Relaxed structures: Pnma Ca3AsN(110) on P-3m1 ZrSe2(0001)

1 cell of Ca3AsN(110) on 6 of ZrSe2(0001), with [001] along [1-100]; the film is strained by −1.9% and −2.0% in the plane and +1.2% along its normal. The learned potential PET-MAD placed the film on the substrate, for up to three pairs of terminations. DFT then relaxed up to 6 Å on each side of the interface, with the rest of the substrate held and the rest of the film rigid, and the same atoms of each slab alone.

The interface (18 As, 54 Ca, 18 N, 48 Se and 24 Zr atoms), relaxed in r2SCAN+rVV10:
162
Lattice="0 6.5747 0 -11.3877 0 0 0 0 64" pbc="T T F"
Se -9.488 1.095 7.772
Se -5.692 1.095 7.772
Se -1.897 1.095 7.772
Se -11.386 4.383 7.772
Se -7.59 4.383 7.772
Se -3.795 4.383 7.772
Zr -9.495 3.279 9.335
Zr -5.699 3.279 9.335
Zr -1.903 3.279 9.335
Zr -7.597 6.566 9.335
Zr -3.801 6.566 9.335
Zr -0.005 6.566 9.335
Se -7.593 2.193 10.892
Se -3.797 2.193 10.892
Se -0.002 2.193 10.892
Se -9.491 5.48 10.892
Se -5.695 5.48 10.892
Se -1.899 5.48 10.892
Se -9.49 1.096 13.911
Se -5.694 1.096 13.911
Se -1.898 1.096 13.911
Se -7.592 4.383 13.911
Se -3.796 4.383 13.911
Se 0 4.383 13.911
Zr -7.592 0 15.478
Zr -3.796 0 15.478
Zr 0 0 15.478
Zr -9.49 3.287 15.478
Zr -5.694 3.287 15.478
Zr -1.898 3.287 15.478
Se -7.592 2.192 17.046
Se -3.796 2.192 17.046
Se 0 2.192 17.046
Se -9.49 5.479 17.046
Se -5.694 5.479 17.046
Se -1.898 5.479 17.046
Se -9.49 1.096 20.103
Se -5.694 1.096 20.103
Se -1.898 1.096 20.103
Se -7.592 4.383 20.103
Se -3.796 4.383 20.103
Se 0 4.383 20.103
Zr -7.592 0 21.671
Zr -3.796 0 21.671
Zr 0 0 21.671
Zr -9.49 3.287 21.671
Zr -5.694 3.287 21.671
Zr -1.898 3.287 21.671
Se -7.592 2.192 23.238
Se -3.796 2.192 23.238
Se 0 2.192 23.238
Se -9.49 5.479 23.238
Se -5.694 5.479 23.238
Se -1.898 5.479 23.238
Se -1.865 1.067 26.189
Se -11.356 4.38 26.234
Se -3.823 4.401 26.209
Se -9.444 1.099 26.279
Se -5.755 1.069 26.266
Se -7.576 4.374 26.322
Zr -3.783 0.013 27.722
Zr -1.925 3.25 27.732
Zr -11.365 0.017 27.759
Zr -5.63 3.225 27.832
Zr -9.526 3.3 27.843
Zr -7.598 6.55 27.858
Se -1.884 5.471 29.334
Se -7.621 2.223 29.437
Se -3.69 2.155 29.398
Se -0.035 2.192 29.409
Se -5.628 5.41 29.465
Se -9.524 5.492 29.494
Ca -5.814 1.039 31.346
Ca -0.279 0.064 31.725
Ca -3.12 4.63 31.861
As -2.973 1.359 32.058
N -1.116 4.934 33.011
N -6.684 1.618 33.209
Ca -7.705 3.461 33.628
Ca -1.566 2.891 34.118
Ca -4.801 1.852 34.408
As -10.445 1.382 34.455
As -4.83 4.907 34.527
Ca -10.636 4.976 34.517
Ca -7.605 0.175 34.61
Ca -2.19 6.247 34.559
N -8.552 4.749 35.574
N -2.829 1.577 35.752
Ca -9.393 2.901 36.778
Ca -6.573 4.552 36.94
Ca -3.483 3.425 37
Ca -0.909 1.355 37.098
As -0.86 4.823 37.114
Ca -4.037 0.112 37.191
As -6.69 1.444 37.299
Ca -9.434 6.241 37.349
N -10.403 1.514 38.464
N -4.711 4.8 38.462
Ca -11.374 3.359 39.579
As -2.751 1.534 39.765
Ca -8.483 1.732 39.82
Ca -5.42 2.967 39.78
As -8.553 4.814 39.923
Ca -2.821 5.023 39.868
Ca -5.89 6.253 39.913
Ca -11.323 0.07 40.114
N -6.599 1.513 41.23
N -0.908 4.801 41.231
Ca -1.875 2.955 42.346
Ca -7.308 3.344 42.548
As -4.647 4.788 42.532
Ca -4.709 1.297 42.637
Ca -10.374 4.58 42.588
Ca -7.777 0.055 42.677
As -10.443 1.493 42.692
Ca -1.824 6.241 42.883
N -2.792 1.514 43.998
N -8.489 4.8 43.997
Ca -3.764 3.359 45.114
As -6.529 1.534 45.3
Ca -9.197 2.967 45.315
Ca -0.873 1.732 45.354
Ca -6.599 5.023 45.402
Ca -9.667 6.253 45.447
As -0.943 4.814 45.458
Ca -3.713 0.07 45.648
N -10.376 1.513 46.764
N -4.685 4.801 46.765
Ca -5.653 2.955 47.88
Ca -11.086 3.344 48.083
Ca -2.764 4.58 48.122
As -8.424 4.788 48.066
Ca -0.167 0.055 48.211
Ca -8.487 1.297 48.171
As -2.833 1.493 48.226
Ca -5.602 6.241 48.417
N -6.57 1.514 49.532
N -0.879 4.8 49.531
Ca -7.541 3.359 50.648
As -10.306 1.534 50.834
Ca -1.587 2.967 50.849
Ca -4.673 1.72 50.896
As -4.69 4.795 50.894
Ca -2.097 6.256 50.938
Ca -10.409 5.039 51.056
Ca -7.584 0.118 51.162
N -2.763 1.468 52.245
N -8.43 4.863 52.374
Ca -9.372 2.894 53.389
Ca -6.357 4.662 53.42
As -6.573 1.637 53.495
Ca -3.309 3.358 53.528
Ca -0.845 1.117 53.652
As -0.684 4.677 53.688
Ca -4.047 0.18 53.799
Ca -9.288 6.261 54.23
N -10.328 1.509 54.86
N -4.582 4.695 54.995
Ca -5.362 2.839 55.992
As -2.732 1.666 56.158
Ca -2.779 5.163 56.207
Ca -11.383 2.653 56.251

The strained slab of Pnma Ca3AsN(110) alone (18 As, 54 Ca and 18 N atoms), relaxed in r2SCAN+rVV10:
90
Lattice="0 6.5747 0 -11.3877 0 0 0 0 38.4" pbc="T T F"
Ca -5.544 0.308 6.968
As -2.843 1.367 6.996
Ca -2.802 4.445 6.983
Ca -0.225 0.217 7.197
N -0.984 4.92 8.18
N -6.628 1.487 8.317
Ca -7.689 3.321 8.947
Ca -1.513 2.845 9.385
Ca -4.723 1.918 9.524
As -4.884 4.913 9.466
As -10.377 1.381 9.67
Ca -2.261 6.239 9.671
Ca -7.555 0.124 9.843
Ca -10.598 4.943 9.767
N -8.514 4.725 10.777
N -2.818 1.556 10.916
Ca -9.376 2.894 12.025
Ca -6.546 4.528 12.147
Ca -3.447 3.37 12.239
Ca -0.901 1.29 12.298
As -0.865 4.787 12.257
Ca -4.019 0.118 12.392
As -6.659 1.457 12.433
Ca -9.417 6.221 12.528
N -10.385 1.494 13.643
N -4.694 4.78 13.642
Ca -11.356 3.339 14.759
As -2.733 1.514 14.945
Ca -8.465 1.712 14.999
Ca -5.402 2.947 14.96
Ca -2.803 5.003 15.048
As -8.536 4.794 15.103
Ca -5.872 6.233 15.093
Ca -11.305 0.05 15.293
N -6.581 1.493 16.41
N -0.89 4.781 16.411
Ca -1.858 2.935 17.526
Ca -7.29 3.324 17.728
As -4.629 4.768 17.712
Ca -4.691 1.277 17.816
Ca -10.356 4.56 17.767
Ca -7.759 0.035 17.857
As -10.425 1.473 17.871
Ca -1.807 6.221 18.062
N -2.775 1.494 19.177
N -8.471 4.78 19.176
Ca -3.746 3.339 20.293
As -6.511 1.514 20.479
Ca -0.855 1.712 20.534
Ca -9.179 2.947 20.494
As -0.925 4.794 20.637
Ca -6.581 5.003 20.582
Ca -9.649 6.233 20.627
Ca -3.695 0.05 20.828
N -10.358 1.493 21.944
N -4.667 4.781 21.945
Ca -5.635 2.935 23.06
As -8.406 4.768 23.246
Ca -11.068 3.324 23.262
Ca -2.746 4.56 23.302
Ca -0.149 0.035 23.391
Ca -8.469 1.277 23.351
As -2.815 1.473 23.405
Ca -5.584 6.221 23.597
N -6.552 1.494 24.712
N -0.861 4.78 24.71
Ca -7.523 3.339 25.827
As -10.288 1.514 26.013
Ca -1.569 2.947 26.028
Ca -4.655 1.7 26.076
As -4.672 4.775 26.073
Ca -2.079 6.236 26.118
Ca -10.391 5.019 26.236
Ca -7.566 0.098 26.341
N -2.745 1.448 27.424
N -8.412 4.843 27.554
Ca -9.354 2.874 28.569
Ca -6.339 4.642 28.599
As -6.555 1.617 28.674
Ca -3.291 3.338 28.707
Ca -0.827 1.097 28.832
As -0.666 4.657 28.867
Ca -4.029 0.16 28.978
Ca -9.27 6.24 29.41
N -10.31 1.489 30.04
N -4.564 4.675 30.174
Ca -5.344 2.819 31.172
As -2.714 1.646 31.338
Ca -11.365 2.633 31.43
Ca -2.761 5.143 31.387

The interface (18 As, 54 Ca, 18 N, 48 Se and 24 Zr atoms), relaxed in r2SCAN+rVV10:
162
Lattice="0 6.5747 0 -11.3877 0 0 0 0 64" pbc="T T F"
Se -9.488 1.095 7.565
Se -5.692 1.095 7.565
Se -1.897 1.095 7.565
Se -11.386 4.383 7.565
Se -7.59 4.383 7.565
Se -3.795 4.383 7.565
Zr -9.495 3.279 9.128
Zr -5.699 3.279 9.128
Zr -1.903 3.279 9.128
Zr -7.597 6.566 9.128
Zr -3.801 6.566 9.128
Zr -0.005 6.566 9.128
Se -7.593 2.193 10.685
Se -3.797 2.193 10.685
Se -0.002 2.193 10.685
Se -9.491 5.48 10.685
Se -5.695 5.48 10.685
Se -1.899 5.48 10.685
Se -9.49 1.096 13.704
Se -5.694 1.096 13.704
Se -1.898 1.096 13.704
Se -7.592 4.383 13.704
Se -3.796 4.383 13.704
Se 0 4.383 13.704
Zr -7.592 0 15.271
Zr -3.796 0 15.271
Zr 0 0 15.271
Zr -9.49 3.287 15.271
Zr -5.694 3.287 15.271
Zr -1.898 3.287 15.271
Se -7.592 2.192 16.839
Se -3.796 2.192 16.839
Se 0 2.192 16.839
Se -9.49 5.479 16.839
Se -5.694 5.479 16.839
Se -1.898 5.479 16.839
Se -9.49 1.096 19.896
Se -5.694 1.096 19.896
Se -1.898 1.096 19.896
Se -7.592 4.383 19.896
Se -3.796 4.383 19.896
Se 0 4.383 19.896
Zr -7.592 0 21.464
Zr -3.796 0 21.464
Zr 0 0 21.464
Zr -9.49 3.287 21.464
Zr -5.694 3.287 21.464
Zr -1.898 3.287 21.464
Se -7.592 2.192 23.032
Se -3.796 2.192 23.032
Se 0 2.192 23.032
Se -9.49 5.479 23.032
Se -5.694 5.479 23.032
Se -1.898 5.479 23.032
Se -5.688 1.026 25.985
Se -7.625 4.343 25.994
Se -3.771 4.332 26.015
Se -9.557 1.034 26.055
Se -1.879 1.05 26.065
Se -0.03 4.338 26.096
Zr -5.697 3.213 27.53
Zr -7.597 6.52 27.504
Zr -9.483 3.214 27.589
Zr -1.968 3.236 27.643
Zr -3.799 6.538 27.561
Zr -0.036 6.511 27.641
Se -5.705 5.43 29.119
Se -7.534 2.132 29.158
Se -3.852 2.128 29.224
Se -0.043 2.178 29.235
Se -9.459 5.377 29.231
Se -1.942 5.436 29.28
Ca -9.542 1.023 31.111
Ca -6.74 4.14 31.592
Ca -3.976 6.243 31.569
As -6.706 0.766 31.931
N -4.769 4.355 32.727
N -10.442 0.546 33.008
Ca -10.965 5.052 33.439
Ca -5.652 2.433 34.087
Ca -2.901 3.932 34.097
Ca -8.566 0.733 34.26
As -3.008 0.811 34.306
Ca -5.613 5.73 34.332
Ca -0.245 1.803 34.38
As -8.301 4.048 34.389
N -0.851 4.023 35.289
N -6.591 0.821 35.615
Ca -1.776 5.898 36.561
Ca -10.297 4.21 36.696
Ca -4.644 0.996 36.914
Ca -7.642 2.367 36.941
As -4.621 4.094 36.892
Ca -7.345 5.64 36.949
As -10.392 0.848 37.081
Ca -1.803 2.644 37.157
N -2.771 0.797 38.272
N -8.467 4.086 38.271
Ca -3.742 5.527 39.388
Ca -0.851 0.579 39.628
As -6.507 0.777 39.574
Ca -9.175 5.918 39.589
Ca -9.646 2.633 39.722
Ca -6.577 3.863 39.677
As -0.922 4.072 39.732
Ca -3.691 2.241 39.922
N -10.354 0.798 41.039
N -4.664 4.085 41.04
Ca -5.631 5.931 42.155
As -8.403 4.098 42.341
Ca -8.465 1.014 42.445
Ca -2.742 4.306 42.396
Ca -11.064 5.541 42.357
As -2.811 0.818 42.5
Ca -0.145 2.256 42.486
Ca -5.58 2.644 42.691
N -6.548 0.797 43.806
N -0.857 4.086 43.805
Ca -7.52 5.527 44.922
As -10.285 0.777 45.108
Ca -1.565 5.918 45.123
Ca -4.629 0.579 45.163
Ca -10.355 3.863 45.211
Ca -2.036 2.633 45.256
As -4.699 4.072 45.266
Ca -7.469 2.241 45.457
N -2.744 0.798 46.573
N -8.441 4.085 46.574
Ca -9.409 5.931 47.689
As -0.792 4.098 47.875
Ca -6.52 4.306 47.931
Ca -3.454 5.541 47.891
As -6.588 0.818 48.035
Ca -0.855 1.014 47.98
Ca -3.923 2.256 48.02
Ca -9.358 2.644 48.226
N -10.326 0.797 49.341
N -4.635 4.086 49.34
Ca -11.297 5.527 50.456
As -2.675 0.777 50.642
Ca -8.415 0.55 50.662
Ca -5.77 2.589 50.676
As -8.5 4.078 50.711
Ca -5.343 5.918 50.657
Ca -2.791 3.945 50.884
Ca -11.304 2.263 51.029
N -6.498 0.788 51.999
N -0.853 4.133 52.294
Ca -7.517 2.479 53.172
As -10.127 0.758 53.277
As -4.753 4.162 53.28
Ca -1.536 6.282 53.266
Ca -4.611 0.924 53.448
Ca -10.19 4.277 53.465
Ca -7.399 5.789 53.531
Ca -2.09 3.006 54.044
N -2.664 0.984 54.721
N -8.373 3.768 54.881
Ca -9.106 1.864 55.817
Ca -6.415 3.947 55.913
As -6.411 0.754 55.992
Ca -3.628 0.361 56.471

The strained slab of Pnma Ca3AsN(110) alone (18 As, 54 Ca and 18 N atoms), relaxed in r2SCAN+rVV10:
90
Lattice="0 6.5747 0 -11.3877 0 0 0 0 38.4" pbc="T T F"
Ca -9.46 1.243 6.53
As -6.686 0.8 6.945
Ca -6.701 4.225 7.074
Ca -3.998 6.285 7.203
N -4.731 4.371 8.122
N -10.427 0.625 8.275
Ca -11.011 5.181 9.011
Ca -5.657 2.324 9.401
Ca -8.48 0.682 9.56
Ca -2.916 3.894 9.577
As -2.954 0.801 9.713
As -8.346 4.001 9.695
Ca -0.161 1.88 9.776
Ca -5.612 5.624 9.846
N -0.855 4.011 10.707
N -6.584 0.801 10.952
Ca -1.779 5.894 12.001
Ca -10.308 4.187 12.156
Ca -4.664 1.003 12.324
Ca -7.631 2.378 12.287
As -4.637 4.068 12.278
As -10.382 0.798 12.405
Ca -7.387 5.685 12.38
Ca -1.805 2.627 12.547
N -2.772 0.779 13.662
N -8.469 4.068 13.661
Ca -3.744 5.509 14.778
Ca -0.853 0.561 15.018
As -6.509 0.76 14.964
Ca -9.177 5.901 14.979
Ca -9.648 2.615 15.111
Ca -6.579 3.845 15.066
As -0.924 4.054 15.122
Ca -3.693 2.224 15.312
N -10.356 0.78 16.428
N -4.665 4.067 16.429
Ca -5.633 5.913 17.544
As -8.404 4.08 17.73
Ca -11.066 5.524 17.747
Ca -8.467 0.996 17.835
Ca -2.744 4.288 17.786
As -2.813 0.801 17.89
Ca -0.147 2.238 17.875
Ca -5.582 2.627 18.081
N -6.55 0.779 19.196
N -0.859 4.068 19.195
Ca -7.521 5.509 20.312
As -10.287 0.76 20.498
Ca -1.567 5.901 20.513
Ca -4.63 0.561 20.552
Ca -2.037 2.615 20.645
Ca -10.356 3.845 20.601
As -4.701 4.054 20.656
Ca -7.471 2.224 20.846
N -2.746 0.78 21.963
N -8.443 4.067 21.963
Ca -9.411 5.913 23.079
As -0.794 4.08 23.265
Ca -6.522 4.288 23.32
Ca -3.456 5.524 23.281
As -6.59 0.801 23.424
Ca -0.857 0.996 23.369
Ca -3.925 2.238 23.409
Ca -9.36 2.627 23.615
N -10.328 0.779 24.73
N -4.637 4.068 24.729
Ca -11.299 5.509 25.846
As -2.676 0.76 26.032
Ca -5.345 5.901 26.047
Ca -8.416 0.533 26.052
Ca -5.772 2.571 26.066
As -8.502 4.06 26.1
Ca -2.793 3.927 26.273
Ca -11.305 2.245 26.419
N -6.5 0.77 27.388
N -0.854 4.115 27.684
Ca -7.519 2.461 28.561
As -10.128 0.741 28.666
As -4.754 4.144 28.67
Ca -1.538 6.265 28.655
Ca -4.613 0.907 28.837
Ca -10.191 4.259 28.855
Ca -7.401 5.772 28.921
Ca -2.092 2.989 29.433
N -2.666 0.967 30.11
N -8.375 3.751 30.27
Ca -9.107 1.846 31.206
Ca -6.417 3.929 31.303
As -6.413 0.736 31.382
Ca -3.63 0.344 31.86
